Relaxed crystal structures

W2Mo2Mn (P4/nmm), relaxed in r2SCAN:
{"group": "P4/nmm", "origin": 2, "cell": {"a": 3.15, "c": 15.355}, "sites": [["W", "2c", 0.25, 0.25, 0.0529], ["W", "2c", 0.25, 0.25, 0.8473], ["Mo", "2c", 0.25, 0.25, 0.4471], ["Mo", "2c", 0.25, 0.25, 0.6498], ["Mn", "2c", 0.25, 0.25, 0.2502]]}

W2Mo2Mn (R-3m), relaxed in r2SCAN:
{"group": "R-3m", "cell": {"a": 4.429, "c": 13.573}, "sites": [["Mn", "3a", 0, 0, 0], ["W", "6c", 0, 0, 0.2046], ["Mo", "6c", 0, 0, 0.4025]]}

W2Mo2Mn (P4/nmm), relaxed in r2SCAN:
{"group": "P4/nmm", "origin": 2, "cell": {"a": 3.157, "c": 125.33}, "sites": [["Mn", "2c", 0.25, 0.25, 0.0061], ["Mn", "2c", 0.75, 0.75, 0.0182], ["Mn", "2c", 0.25, 0.25, 0.0303], ["Mn", "2c", 0.75, 0.75, 0.0425], ["Mn", "2c", 0.25, 0.25, 0.0547], ["Mn", "2c", 0.75, 0.75, 0.0667], ["Mn", "2c", 0.25, 0.25, 0.079], ["Mn", "2c", 0.75, 0.75, 0.091], ["Mo", "2c", 0.25, 0.25, 0.1032], ["W", "2c", 0.75, 0.75, 0.1153], ["Mo", "2c", 0.25, 0.25, 0.1281], ["W", "2c", 0.75, 0.75, 0.1406], ["Mo", "2c", 0.25, 0.25, 0.1533], ["W", "2c", 0.75, 0.75, 0.1659], ["Mo", "2c", 0.25, 0.25, 0.1785], ["W", "2c", 0.75, 0.75, 0.1911], ["Mo", "2c", 0.25, 0.25, 0.2037], ["W", "2c", 0.75, 0.75, 0.2163], ["Mo", "2c", 0.25, 0.25, 0.2289], ["W", "2c", 0.75, 0.75, 0.2415], ["Mo", "2c", 0.25, 0.25, 0.2541], ["W", "2c", 0.75, 0.75, 0.2667], ["Mo", "2c", 0.25, 0.25, 0.2793], ["W", "2c", 0.75, 0.75, 0.292], ["Mo", "2c", 0.25, 0.25, 0.3046], ["W", "2c", 0.75, 0.75, 0.3172], ["Mo", "2c", 0.25, 0.25, 0.3298], ["W", "2c", 0.75, 0.75, 0.3424], ["Mo", "2c", 0.25, 0.25, 0.355], ["W", "2c", 0.75, 0.75, 0.3676], ["Mo", "2c", 0.25, 0.25, 0.3802], ["W", "2c", 0.75, 0.75, 0.3928], ["Mo", "2c", 0.25, 0.25, 0.4054], ["W", "2c", 0.75, 0.75, 0.418], ["Mo", "2c", 0.25, 0.25, 0.4307], ["W", "2c", 0.75, 0.75, 0.4432], ["Mo", "2c", 0.25, 0.25, 0.4559], ["W", "2c", 0.75, 0.75, 0.4684], ["Mo", "2c", 0.25, 0.25, 0.4811], ["W", "2c", 0.75, 0.75, 0.4936]]}

W2Mo2Mn (Cmme), relaxed in r2SCAN:
{"group": "Cmme", "cell": {"a": 3.166, "b": 4.457, "c": 176.154}, "sites": [["Mn", "4g", 0, 0.25, 0.0059], ["Mn", "4g", 0, 0.75, 0.0177], ["Mn", "4g", 0, 0.25, 0.0294], ["Mn", "4g", 0, 0.75, 0.0412], ["Mn", "4g", 0, 0.25, 0.053], ["Mn", "4g", 0, 0.75, 0.0647], ["Mn", "4g", 0, 0.25, 0.0765], ["Mn", "4g", 0, 0.75, 0.0882], ["Mo", "4g", 0, 0.25, 0.1003], ["W", "4g", 0, 0.75, 0.1129], ["Mo", "4g", 0, 0.25, 0.1256], ["W", "4g", 0, 0.75, 0.1383], ["Mo", "4g", 0, 0.25, 0.151], ["W", "4g", 0, 0.75, 0.1637], ["Mo", "4g", 0, 0.25, 0.1764], ["W", "4g", 0, 0.75, 0.189], ["Mo", "4g", 0, 0.25, 0.2017], ["W", "4g", 0, 0.75, 0.2144], ["Mo", "4g", 0, 0.25, 0.2271], ["W", "4g", 0, 0.75, 0.2398], ["Mo", "4g", 0, 0.25, 0.2525], ["W", "4g", 0, 0.75, 0.2652], ["Mo", "4g", 0, 0.25, 0.2779], ["W", "4g", 0, 0.75, 0.2906], ["Mo", "4g", 0, 0.25, 0.3033], ["W", "4g", 0, 0.75, 0.316], ["Mo", "4g", 0, 0.25, 0.3286], ["W", "4g", 0, 0.75, 0.3413], ["Mo", "4g", 0, 0.25, 0.354], ["W", "4g", 0, 0.75, 0.3667], ["Mo", "4g", 0, 0.25, 0.3794], ["W", "4g", 0, 0.75, 0.3921], ["Mo", "4g", 0, 0.25, 0.4048], ["W", "4g", 0, 0.75, 0.4175], ["Mo", "4g", 0, 0.25, 0.4302], ["W", "4g", 0, 0.75, 0.4429], ["Mo", "4g", 0, 0.25, 0.4555], ["W", "4g", 0, 0.75, 0.4682], ["Mo", "4g", 0, 0.25, 0.4809], ["W", "4g", 0, 0.75, 0.4936]]}

W2Mo2Mn (C2/m), relaxed in r2SCAN:
{"group": "C2/m", "cell": {"a": 12.942, "b": 4.437, "c": 2.708, "beta": 98.05}, "sites": [["Mn", "2a", 0, 0, 0], ["W", "4i", 0.1989, 0, 0.7879], ["Mo", "4i", 0.4, 0, 0.5859]]}

W2Mo2Mn (P4/nmm), relaxed in r2SCAN:
{"group": "P4/nmm", "origin": 2, "cell": {"a": 3.156, "c": 47.008}, "sites": [["W", "2c", 0.25, 0.25, 0.0167], ["W", "2c", 0.25, 0.25, 0.6804], ["W", "2c", 0.25, 0.25, 0.7476], ["W", "2c", 0.25, 0.25, 0.8147], ["W", "2c", 0.25, 0.25, 0.8819], ["W", "2c", 0.25, 0.25, 0.9491], ["Mo", "2c", 0.25, 0.25, 0.0842], ["Mo", "2c", 0.25, 0.25, 0.1516], ["Mo", "2c", 0.25, 0.25, 0.2189], ["Mo", "2c", 0.25, 0.25, 0.2863], ["Mo", "2c", 0.25, 0.25, 0.3536], ["Mo", "2c", 0.25, 0.25, 0.6145], ["Mn", "2c", 0.25, 0.25, 0.4186], ["Mn", "2c", 0.25, 0.25, 0.4839], ["Mn", "2c", 0.25, 0.25, 0.5493]]}
